Relaxed structures from a DFT study of a Si dangling bond (backed by three Si, a centre of the Pb family) near the interface of SiO2 on Si0.75Ge0.25(110) strained to Si

They can include metastable forms and reference structures, such as a clean host or a free molecule. Learned potentials proposed many of the starting structures, and made any amorphous part.

A reaction's end (Ge24H6O73Si128), relaxed in r2SCAN:
231
Lattice="10.8886 0 0 0 11.5491 0 -0.1192 0.8476 31.2664" pbc="T T T"
Si 2.994 9.832 0.429
Si 1.482 4.195 0.531
Si 7.935 2.157 0.634
Si 7.977 6.094 0.633
Si 1.345 11.411 0.64
Si 2.868 6.107 0.695
Si 1.521 8.012 0.658
Si 6.638 0.212 0.849
Si 3.079 2.49 0.809
Si 6.708 4.146 0.843
Si 6.704 8.039 0.843
Si 8.071 9.926 0.814
H 2.227 1.181 0.959
Si 9.497 2.196 2.446
Si 10.835 0.256 2.533
Si 0.017 4.12 2.457
Si 9.505 6.034 2.465
Ge 0.035 7.952 2.555
Si 3.898 9.919 2.614
Si 4.04 6.071 2.722
Si 9.501 9.883 2.654
Si 5.328 0.219 2.763
Si 4.14 2.23 2.835
Ge 5.463 4.183 2.841
Ge 5.369 8.047 2.786
Si 1.243 0.255 4.533
Si 8.159 2.192 4.462
Si 1.29 4.168 4.485
Si 8.213 6.066 4.499
Si 6.767 0.291 4.604
Ge 2.608 2.202 4.623
Si 2.668 6.058 4.605
Si 1.296 7.953 4.609
Ge 2.658 9.898 4.625
Ge 8.157 9.898 4.627
Si 6.892 4.147 4.692
Si 6.8 7.947 4.666
Si 10.855 0.25 6.505
Ge 9.466 2.168 6.478
Ge -0.025 4.154 6.487
Si 4.075 6.043 6.51
Si 9.502 6.102 6.471
Si 5.452 0.26 6.556
Ge 4.068 2.208 6.582
Si 5.466 4.146 6.561
Si -0.02 7.988 6.555
Si 5.425 7.971 6.574
Si 4.077 9.901 6.563
Si 9.512 9.895 6.585
Ge 8.122 6.064 8.425
Ge 1.344 0.268 8.471
Si 6.787 0.27 8.487
Si 2.698 2.224 8.528
Si 8.124 2.192 8.467
Si 1.329 4.109 8.477
Si 6.771 4.104 8.497
Ge 2.712 6.051 8.477
Si 1.339 8.001 8.483
Si 6.747 8.008 8.523
Si 2.741 9.877 8.505
Si 8.144 9.902 8.501
Si 9.486 2.189 10.394
Si -0.015 4.088 10.409
Si 4.074 6.087 10.432
Ge 9.54 6.064 10.402
Si 0.015 8.022 10.436
Si 9.511 9.903 10.418
Si -0.036 11.822 10.438
Ge 5.405 11.818 10.445
Si 4.01 2.205 10.464
Ge 5.416 4.127 10.464
Si 5.428 7.989 10.478
Si 4.035 9.866 10.474
Si 8.132 2.194 12.325
Si 2.678 2.19 12.395
Si 1.317 4.104 12.352
Si 6.781 4.096 12.418
Ge 2.676 6.067 12.356
Ge 8.135 6.055 12.391
Si 1.306 8.022 12.412
Si 6.743 7.994 12.436
Si 2.707 9.902 12.422
Ge 8.161 9.901 12.391
Si 1.343 11.808 12.361
Si 6.774 11.837 12.403
Si 4.055 2.174 14.307
Ge 9.519 2.219 14.258
Si 5.425 4.075 14.336
Si 0.008 4.154 14.3
Ge 4.098 6.068 14.336
Si 9.529 6.065 14.316
Si 5.418 11.828 14.327
Si -0.029 7.983 14.361
Si 5.425 8.035 14.396
Si 4.031 9.922 14.394
Si 9.485 9.868 14.38
Ge 0.016 11.784 14.352
Si 1.455 4.101 16.159
Ge 8.078 6.055 16.209
Si 2.777 2.17 16.266
Ge 8.201 2.196 16.278
Si 6.738 4.093 16.275
Si 2.728 6.037 16.27
Si 8.08 9.911 16.268
Si 6.755 11.83 16.26
Si 1.353 11.85 16.341
Ge 1.305 7.974 16.372
Si 6.693 8.021 16.39
Si 2.712 9.924 16.384
Si 0.188 4.196 18.078
Si 9.515 5.941 18.069
Si 4.11 2.181 18.221
Si 9.666 2.327 18.189
Si 5.439 4.11 18.245
Si 4.034 5.994 18.21
Si 9.411 9.973 18.179
Si 5.454 11.8 18.22
Si 10.664 7.976 18.262
Si -0.032 11.813 18.269
Si 5.293 7.948 18.367
Si 4.006 9.975 18.387
H 3.184 2.168 19.394
O 8.627 2.752 19.401
O 8.603 5.503 19.379
O 1.047 4.341 19.496
O 6.44 11.743 19.543
O 6.383 4.108 19.606
O 3.097 6.004 19.564
O 8.531 10.114 19.573
O 0.858 11.584 19.637
O 6.115 7.681 19.794
O 3.13 10.271 19.766
Si 7.961 4.127 19.952
Si 1.912 5.345 20.435
Si 0.279 7.927 20.543
Si 7.429 10.871 20.474
Si 1.778 10.649 20.591
O 1.008 6.549 21.024
O 1.082 9.256 21.018
H 9.845 7.965 21.195
Si 6.117 8.197 21.323
O 6.651 9.725 21.312
O 8.257 4.123 21.516
O 8.088 11.903 21.528
O 2.52 4.517 21.67
O 4.633 8.222 21.988
O 1.982 11.469 21.958
O 6.994 7.218 22.294
O 3.12 2.11 22.598
O 4.97 3.994 22.592
Si 3.373 3.7 22.742
Si 7.712 0.841 23.025
O 6.613 2.017 23.032
Si 8.732 4.601 22.963
O 9.191 6.162 23.021
Si 2.105 0.986 23.164
O 9.984 3.726 23.459
Si 8.107 7.278 23.488
O 0.727 1.696 23.637
Si 6.093 3.42 23.625
Si 4.453 8.342 23.595
O 8.427 8.87 23.664
O 9.048 1.284 23.79
O 7.035 11.17 23.806
O 7.385 4.373 23.857
O 3.211 9.284 23.969
Si 10.232 2.297 24.185
O 4.129 6.865 24.2
O 5.827 8.929 24.236
O 2.937 4.073 24.267
Si 7.236 9.711 24.42
O 2.698 11.781 24.474
H 0.371 9.216 24.8
O 0.789 10.079 24.814
O 7.826 6.853 25.05
Si 2.389 10.265 24.964
O 5.334 3.276 25.062
Si 3.886 3.815 25.564
Si 3.619 6.713 25.735
O 10.156 2.545 25.794
O 2.016 6.986 25.826
O 7.594 9.905 25.985
O 10.296 7.169 26.107
O 9.093 4.892 26.338
O 4 5.25 26.315
Si 8.818 6.486 26.281
O 3.224 2.713 26.525
O 2.856 10.012 26.5
H 6.728 12.257 26.517
O 4.391 7.859 26.559
Si 0.816 7.032 26.905
Si 9.481 3.447 26.956
Si 6.781 10.881 27.011
O 5.3 10.302 27.174
Si 4.076 9.28 27.271
O 8.142 2.806 27.615
O 8.147 7.047 27.635
O 1.356 1.342 27.83
O 0.901 5.725 27.826
O 1.017 8.267 27.909
Si 2.645 2.299 27.96
O 10.477 3.587 28.232
O 7.475 10.838 28.472
O 9.853 12.016 28.561
O 9.691 9.407 28.727
O 3.755 1.497 28.825
O 2.181 3.635 28.76
Si 0.8 4.474 28.816
O 3.862 8.877 28.826
O 7.416 4.96 28.939
O 5.939 2.862 29.047
Si 7.47 3.361 28.983
Si 7.434 6.561 28.995
Si 0.53 12.104 28.963
O 5.916 7.128 29.072
Si 0.371 9.168 29.063
O 1.121 10.603 29.054
Si 8.935 10.787 29.112
Si 4.773 7.996 29.839
Si 4.828 2.061 29.887
O 8.307 2.899 30.305
O 8.319 7.011 30.291
O 0.551 4.919 30.355
O 0.636 1.226 30.453
O 0.513 8.551 30.546
O 3.791 7.002 30.667
O 8.883 10.89 30.722
O 5.557 0.922 30.758
O 5.553 9.006 30.827
O 4.021 3.064 30.883
H 5.589 5.043 31.014

A reaction's end (Ge24H6O73Si128), relaxed in r2SCAN:
231
Lattice="10.8886 0 0 0 11.5491 0 -0.1192 0.8476 31.2664" pbc="T T T"
Si 3.006 9.938 0.436
Si 1.488 4.027 0.528
Si 1.54 0.218 0.608
Si 7.934 2.152 0.626
Si 7.963 6.086 0.637
Si 3.038 5.799 0.714
Si 1.353 8.364 0.707
Si 6.627 0.211 0.84
Si 2.892 2.142 0.768
Si 6.696 4.129 0.841
Si 8.076 9.943 0.818
Si 6.719 8.046 0.857
H 2.161 7.033 1.12
Si 9.501 2.201 2.446
Si 0.023 0.309 2.483
Si 0.02 4.128 2.453
Si 9.501 6.037 2.454
Ge 10.835 8.013 2.607
Si 3.903 9.912 2.621
Si 9.496 9.981 2.662
Si 5.328 0.212 2.767
Si 4.048 2.163 2.783
Ge 5.461 4.064 2.842
Si 4.137 6.006 2.759
Ge 5.376 8.041 2.787
Si 1.232 0.268 4.536
Si 8.177 2.181 4.47
Si 1.293 4.154 4.482
Si 8.203 6.053 4.488
Si 6.757 0.302 4.613
Ge 2.615 2.191 4.642
Si 2.666 6.047 4.579
Si 1.305 7.963 4.601
Ge 2.656 9.914 4.626
Ge 8.152 9.925 4.633
Si 6.892 4.117 4.689
Si 6.813 7.954 4.663
Si 10.858 0.242 6.512
Ge 9.474 2.16 6.485
Ge -0.023 4.151 6.486
Si 4.075 6.047 6.494
Si 9.497 6.092 6.461
Si -0.021 7.979 6.545
Si 5.447 0.266 6.564
Ge 4.069 2.214 6.594
Si 5.467 4.148 6.558
Si 5.429 7.975 6.567
Si 4.077 9.903 6.563
Si 9.513 9.891 6.585
Ge 8.123 6.065 8.421
Ge 1.348 0.266 8.474
Si 6.789 0.269 8.488
Si 2.696 2.225 8.534
Si 8.123 2.193 8.467
Si 1.329 4.111 8.476
Si 6.772 4.106 8.496
Ge 2.714 6.052 8.468
Si 1.336 7.999 8.477
Si 6.746 8.007 8.521
Si 2.741 9.874 8.505
Si 8.145 9.899 8.501
Si 9.486 2.19 10.394
Si -0.016 4.09 10.408
Si 4.074 6.087 10.426
Ge 9.54 6.066 10.4
Si 0.015 8.022 10.433
Si 9.51 9.903 10.418
Si -0.036 11.822 10.438
Ge 5.404 11.818 10.445
Si 4.01 2.205 10.467
Ge 5.415 4.127 10.462
Si 5.428 7.989 10.477
Si 4.035 9.865 10.473
Si 8.132 2.195 12.324
Si 2.677 2.191 12.397
Si 1.316 4.105 12.351
Si 6.781 4.097 12.416
Ge 2.675 6.067 12.351
Ge 8.134 6.056 12.389
Si 1.306 8.023 12.409
Si 6.742 7.995 12.435
Si 2.706 9.903 12.422
Ge 8.16 9.902 12.391
Si 1.342 11.808 12.361
Si 6.773 11.838 12.403
Si 4.054 2.175 14.308
Ge 9.518 2.22 14.257
Si 5.424 4.076 14.335
Si 0.007 4.155 14.299
Ge 4.098 6.07 14.332
Si 9.528 6.066 14.314
Si 5.417 11.829 14.326
Si -0.03 7.984 14.358
Si 5.424 8.036 14.395
Si 4.03 9.923 14.394
Si 9.484 9.869 14.379
Ge 0.015 11.785 14.351
Si 1.454 4.103 16.159
Ge 8.078 6.057 16.208
Si 2.775 2.171 16.267
Ge 8.2 2.197 16.277
Si 6.737 4.095 16.273
Si 2.726 6.039 16.266
Si 8.079 9.913 16.268
Si 6.754 11.831 16.26
Si 1.351 11.851 16.341
Ge 1.304 7.976 16.369
Si 6.692 8.023 16.389
Si 2.71 9.925 16.383
Si 0.187 4.199 18.078
Si 9.515 5.944 18.068
Si 4.109 2.183 18.22
Si 9.664 2.33 18.189
Si 5.437 4.113 18.243
Si 4.032 5.997 18.206
Si 9.41 9.974 18.179
Si 5.451 11.802 18.218
Si 10.665 7.978 18.261
Si -0.034 11.815 18.269
Si 5.292 7.949 18.367
Si 4.003 9.976 18.386
H 3.185 2.174 19.395
O 8.625 2.755 19.4
O 8.601 5.507 19.376
O 1.045 4.344 19.497
O 6.436 11.741 19.541
O 6.381 4.112 19.604
O 3.093 6.009 19.559
O 8.529 10.113 19.572
O 0.857 11.587 19.637
O 6.112 7.679 19.795
O 3.13 10.274 19.766
Si 7.959 4.13 19.949
Si 1.912 5.349 20.434
Si 0.28 7.932 20.542
Si 7.425 10.87 20.472
Si 1.778 10.654 20.591
O 1.009 6.553 21.024
O 1.081 9.26 21.019
H 9.844 7.969 21.192
Si 6.118 8.194 21.323
O 6.649 9.723 21.312
O 8.255 4.127 21.513
O 8.082 11.904 21.525
O 2.524 4.523 21.667
O 4.636 8.217 21.992
O 1.981 11.476 21.958
O 6.998 7.217 22.293
O 3.121 2.117 22.598
O 4.975 3.999 22.589
Si 3.378 3.707 22.741
Si 7.711 0.843 23.022
O 6.617 2.023 23.035
Si 8.736 4.606 22.958
O 9.2 6.165 23.015
Si 2.106 0.993 23.164
O 9.986 3.727 23.451
Si 8.116 7.282 23.483
O 0.73 1.703 23.642
Si 6.098 3.429 23.624
Si 4.458 8.343 23.599
O 8.434 8.876 23.648
O 9.053 1.282 23.778
O 7.034 11.173 23.807
O 7.39 4.382 23.855
O 3.221 9.293 23.97
Si 10.23 2.3 24.18
O 4.127 6.872 24.212
O 5.836 8.926 24.237
O 2.943 4.084 24.265
Si 7.245 9.712 24.412
O 2.701 11.788 24.472
H 0.385 9.21 24.791
O 0.795 10.077 24.813
O 7.845 6.865 25.048
Si 2.393 10.272 24.962
O 5.343 3.293 25.062
Si 3.891 3.822 25.563
Si 3.619 6.72 25.747
O 10.135 2.55 25.787
O 2.016 6.998 25.845
O 7.618 9.899 25.975
O 10.298 7.192 26.15
O 9.098 4.906 26.349
O 3.997 5.255 26.322
Si 8.82 6.499 26.293
O 3.235 2.708 26.512
O 2.858 10.02 26.499
H 6.791 12.257 26.54
O 4.393 7.865 26.572
Si 0.823 7.026 26.934
Si 9.467 3.449 26.955
Si 6.812 10.873 27.008
O 5.315 10.318 27.133
Si 4.091 9.301 27.26
O 8.12 2.818 27.609
O 8.123 7.054 27.638
O 1.362 1.318 27.784
O 0.899 5.698 27.82
Si 2.649 2.276 27.94
O 1.053 8.231 27.974
O 10.469 3.566 28.228
O 7.492 10.783 28.475
O 9.86 11.995 28.553
O 2.179 3.609 28.743
O 3.757 1.479 28.81
Si 0.798 4.444 28.809
O 3.889 8.927 28.824
O 9.722 9.386 28.759
O 7.398 4.962 28.942
Si 7.449 3.361 28.983
Si 7.419 6.561 28.999
Si 0.54 12.116 28.953
O 5.919 2.869 29.061
O 5.899 7.13 29.09
Si 0.404 9.175 29.088
O 1.138 10.613 29.066
Si 8.952 10.769 29.12
Si 4.777 8.034 29.836
Si 4.807 2.054 29.896
O 8.302 2.895 30.295
O 0.554 4.896 30.348
O 8.306 7.009 30.295
O 0.663 1.29 30.399
O 3.732 7.061 30.636
O 0.558 8.596 30.603
O 5.563 0.905 30.741
O 8.893 10.88 30.728
O 5.555 9.009 30.849
O 3.998 3.019 30.914
H 5.561 5.042 31.023

A reaction's end (Ge24H6O73Si128), relaxed in r2SCAN:
231
Lattice="10.8886 0 0 0 11.5491 0 -0.1192 0.8476 31.2664" pbc="T T T"
Si 2.937 9.884 0.431
Si 1.513 4.099 0.531
Si 1.54 0.225 0.618
Si 7.962 2.17 0.618
Si 7.962 6.075 0.634
Si 2.873 2.17 0.746
Si 2.858 6.049 0.672
Si 1.547 7.988 0.653
Si 6.68 0.209 0.799
Si 6.684 4.125 0.823
Si 6.693 8.026 0.842
Si 8.085 9.905 0.817
Si 0.026 4.125 2.448
Si 0.021 0.297 2.481
Si 9.516 2.201 2.452
Si 9.498 6.028 2.459
Ge 0.028 7.948 2.531
Si 3.688 9.607 2.582
Si 9.556 9.922 2.622
Si 4.015 5.983 2.706
Si 5.524 0.484 2.779
Si 3.985 2.205 2.784
Ge 5.419 4.09 2.808
Ge 5.359 7.93 2.785
H 4.826 10.668 3.05
Si 1.221 0.259 4.535
Si 8.212 2.241 4.482
Si 1.278 4.153 4.492
Si 8.191 6.06 4.482
Si 2.664 6.036 4.604
Si 1.272 7.924 4.6
Ge 8.182 9.905 4.587
Si 6.854 0.342 4.67
Ge 2.597 2.186 4.672
Si 6.859 4.138 4.668
Si 6.799 7.957 4.661
Ge 2.617 9.887 4.664
Si 10.847 0.241 6.511
Ge 9.489 2.182 6.503
Ge -0.014 4.165 6.503
Si 4.074 6.042 6.506
Si 9.481 6.088 6.463
Si 10.851 7.973 6.549
Si 5.454 0.266 6.564
Ge 4.074 2.213 6.601
Si 5.467 4.148 6.56
Si 5.43 7.969 6.573
Si 4.088 9.897 6.562
Si 9.502 9.887 6.576
Ge 8.119 6.061 8.428
Ge 1.342 0.265 8.472
Si 6.789 0.266 8.494
Si 2.695 2.222 8.538
Si 8.123 2.192 8.473
Si 1.336 4.115 8.488
Si 6.769 4.103 8.498
Ge 2.718 6.055 8.48
Si 1.335 7.998 8.473
Si 6.745 8.005 8.527
Si 2.74 9.876 8.501
Si 8.142 9.896 8.498
Si 9.487 2.188 10.398
Si -0.014 4.088 10.414
Si 4.075 6.088 10.436
Ge 9.541 6.064 10.402
Si 0.016 8.021 10.432
Si 9.511 9.9 10.415
Si -0.036 11.82 10.439
Ge 5.402 11.816 10.449
Si 4.007 2.202 10.471
Ge 5.413 4.125 10.464
Si 5.428 7.989 10.483
Si 4.032 9.863 10.474
Si 8.132 2.192 12.327
Si 2.676 2.188 12.401
Si 1.316 4.103 12.357
Si 6.781 4.095 12.417
Ge 2.675 6.065 12.358
Ge 8.134 6.054 12.39
Si 1.306 8.02 12.41
Si 6.744 7.993 12.438
Si 2.705 9.901 12.423
Ge 8.161 9.9 12.39
Si 1.341 11.806 12.363
Si 6.774 11.835 12.405
Si 4.055 2.172 14.31
Ge 9.518 2.217 14.26
Si 5.424 4.073 14.337
Si 0.007 4.152 14.303
Ge 4.098 6.067 14.336
Si 9.528 6.063 14.315
Si 5.417 11.826 14.328
Si -0.03 7.981 14.36
Si 5.425 8.033 14.397
Si 4.03 9.92 14.394
Si 9.485 9.866 14.379
Ge 0.014 11.782 14.353
Si 1.455 4.099 16.162
Ge 8.078 6.053 16.208
Si 2.776 2.167 16.269
Ge 8.2 2.194 16.279
Si 6.737 4.091 16.275
Si 2.726 6.035 16.27
Si 8.079 9.909 16.266
Si 1.351 11.848 16.342
Si 6.754 11.827 16.26
Ge 1.305 7.972 16.37
Si 6.692 8.019 16.391
Si 2.71 9.922 16.383
Si 0.188 4.194 18.081
Si 9.516 5.94 18.067
Si 4.11 2.179 18.223
Si 9.664 2.326 18.19
Si 5.437 4.109 18.245
Si 4.032 5.993 18.21
Si 9.41 9.969 18.177
Si 5.453 11.798 18.219
Si 10.665 7.974 18.261
Si -0.035 11.811 18.27
Si 5.292 7.945 18.369
Si 4.004 9.972 18.386
H 3.185 2.166 19.396
O 8.623 2.752 19.399
O 8.598 5.505 19.373
O 1.046 4.339 19.499
O 6.439 11.739 19.539
O 6.381 4.108 19.606
O 3.094 6.003 19.563
O 8.525 10.103 19.567
O 0.857 11.583 19.636
O 6.112 7.674 19.796
O 3.129 10.27 19.764
Si 7.959 4.128 19.95
Si 1.912 5.344 20.438
Si 0.279 7.927 20.543
Si 7.427 10.864 20.471
Si 1.778 10.649 20.591
O 1.007 6.548 21.024
O 1.081 9.256 21.017
H 9.843 7.964 21.191
Si 6.114 8.191 21.324
O 6.646 9.721 21.309
O 8.261 4.128 21.511
O 8.092 11.896 21.52
O 2.522 4.519 21.672
O 4.629 8.216 21.988
O 1.983 11.471 21.956
O 6.993 7.215 22.295
O 3.123 2.11 22.592
O 4.975 3.995 22.586
Si 3.379 3.7 22.742
Si 7.716 0.84 23.015
O 6.625 2.022 23.016
Si 8.737 4.604 22.959
O 9.196 6.165 23.017
Si 2.109 0.988 23.162
O 9.988 3.725 23.451
Si 8.11 7.28 23.486
O 0.733 1.7 23.636
Si 6.1 3.421 23.617
Si 4.448 8.34 23.595
O 8.424 8.875 23.653
O 9.056 1.279 23.775
O 7.031 11.174 23.797
O 7.389 4.377 23.851
O 3.205 9.283 23.967
Si 10.233 2.296 24.178
O 4.128 6.864 24.203
O 5.824 8.931 24.231
O 2.947 4.07 24.269
Si 7.233 9.714 24.41
O 2.705 11.782 24.469
O 0.79 10.091 24.816
H 0.359 9.235 24.851
O 7.836 6.859 25.049
Si 2.39 10.268 24.965
O 5.347 3.27 25.054
Si 3.901 3.81 25.563
Si 3.624 6.705 25.74
O 10.144 2.543 25.785
O 2.02 6.963 25.837
O 7.595 9.907 25.974
O 10.304 7.172 26.116
O 9.094 4.895 26.334
O 4.02 5.245 26.313
Si 8.826 6.489 26.282
O 3.248 2.704 26.522
O 2.863 10.015 26.498
H 6.72 12.255 26.512
O 4.391 7.856 26.562
Si 0.822 7.03 26.919
Si 9.476 3.446 26.95
Si 6.784 10.879 27.005
O 5.306 10.293 27.181
Si 4.077 9.278 27.273
O 8.132 2.809 27.606
O 8.153 7.051 27.636
O 1.364 1.332 27.796
O 0.887 5.736 27.857
O 1.039 8.281 27.901
Si 2.649 2.29 27.951
O 10.477 3.58 28.219
O 7.491 10.834 28.458
O 9.862 12.018 28.567
O 2.181 3.631 28.742
O 9.714 9.408 28.719
O 3.753 1.491 28.829
Si 0.795 4.462 28.823
O 3.857 8.877 28.829
O 7.401 4.962 28.922
Si 7.463 3.363 28.976
Si 7.43 6.561 28.988
Si 0.543 12.122 28.96
O 5.936 2.86 29.07
O 5.916 7.138 29.063
Si 0.396 9.182 29.059
O 1.137 10.619 29.063
Si 8.949 10.783 29.102
Si 4.77 7.993 29.836
Si 4.813 2.062 29.904
O 8.328 2.917 30.289
O 8.308 6.998 30.294
O 0.669 1.291 30.408
O 0.543 4.885 30.365
O 0.538 8.556 30.539
O 5.565 0.904 30.749
O 3.801 6.987 30.661
O 8.867 10.862 30.711
O 5.55 9.004 30.826
O 4.015 3.024 30.931
H 5.581 5.017 30.982

A reaction's end (Ge24H6O73Si128), relaxed in r2SCAN:
231
Lattice="10.8886 0 0 0 11.5491 0 -0.1192 0.8476 31.2664" pbc="T T T"
Si 1.511 4.102 0.544
Si 1.494 0.328 0.616
Si 7.935 2.164 0.631
Si 7.97 6.082 0.63
Si 2.864 6.043 0.677
Si 1.465 7.905 0.652
Si 2.728 9.887 0.702
Si 6.635 0.218 0.85
Si 2.902 2.208 0.77
Si 6.685 4.138 0.834
Si 6.715 8.04 0.84
Si 8.078 9.939 0.803
Si 0.007 0.307 2.504
Si 9.497 2.206 2.453
Si 0.021 4.124 2.454
Si 9.498 6.028 2.463
Ge 0.018 7.955 2.57
Si 9.542 9.928 2.619
Si 4.03 6.052 2.71
Si 3.991 9.909 2.691
Si 5.35 0.252 2.78
Si 4.047 2.185 2.786
Ge 5.404 4.127 2.807
Ge 5.397 7.999 2.791
Si 1.24 0.274 4.54
Si 8.162 2.197 4.463
Si 1.286 4.162 4.488
Si 8.202 6.047 4.492
Si 6.786 0.292 4.615
Ge 2.615 2.202 4.644
Si 2.669 6.05 4.602
Si 1.3 7.947 4.609
Ge 2.646 9.905 4.633
Ge 8.186 9.907 4.6
Si 6.857 4.132 4.657
Si 6.825 7.949 4.669
Si 10.852 0.248 6.508
Ge 9.467 2.172 6.478
Ge -0.019 4.153 6.493
Si 4.081 6.045 6.504
Si 9.497 6.09 6.465
Si -0.025 7.982 6.549
Si 5.458 0.26 6.558
Ge 4.076 2.21 6.59
Si 5.471 4.147 6.554
Si 5.434 7.974 6.568
Si 4.082 9.901 6.561
Si 9.512 9.892 6.579
Ge 8.124 6.064 8.423
Ge 1.345 0.269 8.47
Si 6.79 0.268 8.489
Si 2.702 2.223 8.531
Si 8.126 2.192 8.466
Si 1.335 4.109 8.479
Si 6.775 4.104 8.492
Ge 2.718 6.052 8.473
Si 1.338 7.998 8.477
Si 6.749 8.007 8.523
Si 2.738 9.876 8.5
Si 8.146 9.9 8.497
Si 9.489 2.189 10.393
Si -0.012 4.088 10.409
Si 4.076 6.086 10.431
Ge 9.543 6.064 10.4
Si 0.018 8.02 10.432
Si 9.513 9.901 10.414
Si -0.034 11.822 10.438
Ge 5.406 11.817 10.445
Si 4.012 2.204 10.466
Ge 5.418 4.126 10.459
Si 5.43 7.988 10.478
Si 4.036 9.865 10.469
Si 8.134 2.193 12.323
Si 2.68 2.189 12.397
Si 1.319 4.103 12.353
Si 6.783 4.096 12.415
Ge 2.678 6.066 12.355
Ge 8.136 6.054 12.388
Si 1.308 8.021 12.409
Si 6.745 7.994 12.436
Si 2.708 9.902 12.419
Ge 8.163 9.9 12.388
Si 1.344 11.807 12.361
Si 6.776 11.836 12.402
Si 4.057 2.173 14.308
Ge 9.521 2.218 14.257
Si 5.427 4.074 14.335
Si 0.009 4.153 14.3
Ge 4.1 6.068 14.335
Si 9.53 6.065 14.313
Si 5.42 11.827 14.325
Si -0.027 7.982 14.358
Si 5.428 8.034 14.397
Si 4.032 9.921 14.392
Si 9.487 9.867 14.378
Ge 0.017 11.783 14.351
Si 1.457 4.1 16.16
Ge 8.081 6.055 16.206
Si 2.778 2.169 16.267
Ge 8.203 2.195 16.277
Si 6.741 4.093 16.273
Si 2.729 6.036 16.27
Si 8.081 9.91 16.266
Si 1.353 11.849 16.342
Si 6.756 11.829 16.259
Ge 1.307 7.974 16.368
Si 6.694 8.02 16.392
Si 2.712 9.924 16.381
Si 0.19 4.196 18.079
Si 9.519 5.942 18.065
Si 4.112 2.181 18.22
Si 9.667 2.327 18.189
Si 5.442 4.11 18.244
Si 4.034 5.992 18.21
Si 9.412 9.971 18.178
Si 5.454 11.799 18.217
Si 10.668 7.976 18.26
Si -0.033 11.813 18.271
Si 5.292 7.946 18.37
Si 4.005 9.975 18.386
H 3.188 2.17 19.394
O 8.627 2.754 19.398
O 8.6 5.508 19.37
O 1.047 4.34 19.498
O 6.44 11.741 19.539
O 6.384 4.109 19.606
O 3.1 5.997 19.567
O 8.526 10.105 19.569
O 0.858 11.585 19.639
O 6.105 7.678 19.801
O 3.13 10.272 19.765
Si 7.963 4.131 19.948
Si 1.914 5.343 20.439
Si 0.281 7.928 20.542
Si 7.427 10.867 20.47
Si 1.778 10.651 20.592
O 1.011 6.55 21.023
O 1.082 9.257 21.018
H 9.846 7.962 21.191
Si 6.112 8.197 21.329
O 6.645 9.726 21.311
O 8.269 4.133 21.509
O 8.092 11.9 21.52
O 2.516 4.516 21.677
O 4.63 8.222 22
O 1.983 11.47 21.96
O 6.993 7.222 22.299
O 3.123 2.109 22.6
O 4.971 3.998 22.587
Si 3.376 3.7 22.746
Si 7.714 0.844 23.013
O 6.622 2.026 23.015
Si 8.739 4.61 22.959
O 9.197 6.171 23.022
Si 2.106 0.987 23.166
O 9.988 3.73 23.456
Si 8.108 7.285 23.491
O 0.729 1.701 23.638
Si 6.1 3.427 23.615
Si 4.45 8.344 23.607
O 8.425 8.879 23.664
O 9.052 1.285 23.777
O 7.389 4.383 23.847
O 7.029 11.177 23.795
O 3.207 9.284 23.982
Si 10.231 2.3 24.181
O 4.13 6.869 24.218
O 5.825 8.936 24.245
O 2.947 4.07 24.274
Si 7.234 9.722 24.417
O 2.697 11.783 24.477
H 0.37 9.219 24.835
O 0.789 10.082 24.829
Si 2.388 10.269 24.975
O 5.352 3.281 25.055
O 7.831 6.861 25.052
Si 3.904 3.81 25.566
O 10.142 2.544 25.788
Si 3.62 6.707 25.753
O 2.017 6.971 25.851
O 7.593 9.928 25.98
O 10.3 7.171 26.117
O 9.088 4.894 26.334
O 4.011 5.243 26.322
Si 8.821 6.488 26.283
H 6.684 0.719 26.491
O 3.264 2.693 26.524
O 2.861 10.02 26.51
O 4.384 7.854 26.584
Si 0.814 7.043 26.927
Si 9.473 3.448 26.953
Si 6.771 10.901 27.001
O 5.304 10.292 27.193
Si 4.074 9.28 27.286
O 8.134 2.809 27.616
O 8.151 7.05 27.638
O 1.377 1.317 27.791
O 0.882 5.762 27.882
O 1.016 8.311 27.895
Si 2.653 2.288 27.95
O 10.48 3.591 28.217
O 7.478 10.888 28.456
O 9.867 12.04 28.548
O 2.18 3.636 28.722
O 9.686 9.438 28.71
O 3.743 1.491 28.847
Si 0.797 4.47 28.825
O 3.854 8.889 28.846
O 7.385 4.961 28.92
Si 7.458 3.362 28.983
Si 7.433 6.56 28.993
Si 0.541 12.135 28.961
O 5.935 2.846 29.069
O 5.927 7.157 29.08
Si 0.36 9.192 29.061
O 1.115 10.626 29.13
Si 8.937 10.823 29.096
Si 4.769 7.996 29.849
Si 4.807 2.071 29.916
O 8.311 2.917 30.302
O 8.324 6.988 30.292
O 0.663 1.344 30.391
O 0.553 4.879 30.372
O 0.478 8.523 30.526
O 3.788 6.985 30.653
O 8.873 10.914 30.704
O 5.524 0.911 30.783
H 3.556 10.751 30.832
O 4.006 3.06 30.916
O 5.516 9.011 30.861
H 5.592 5.034 30.984
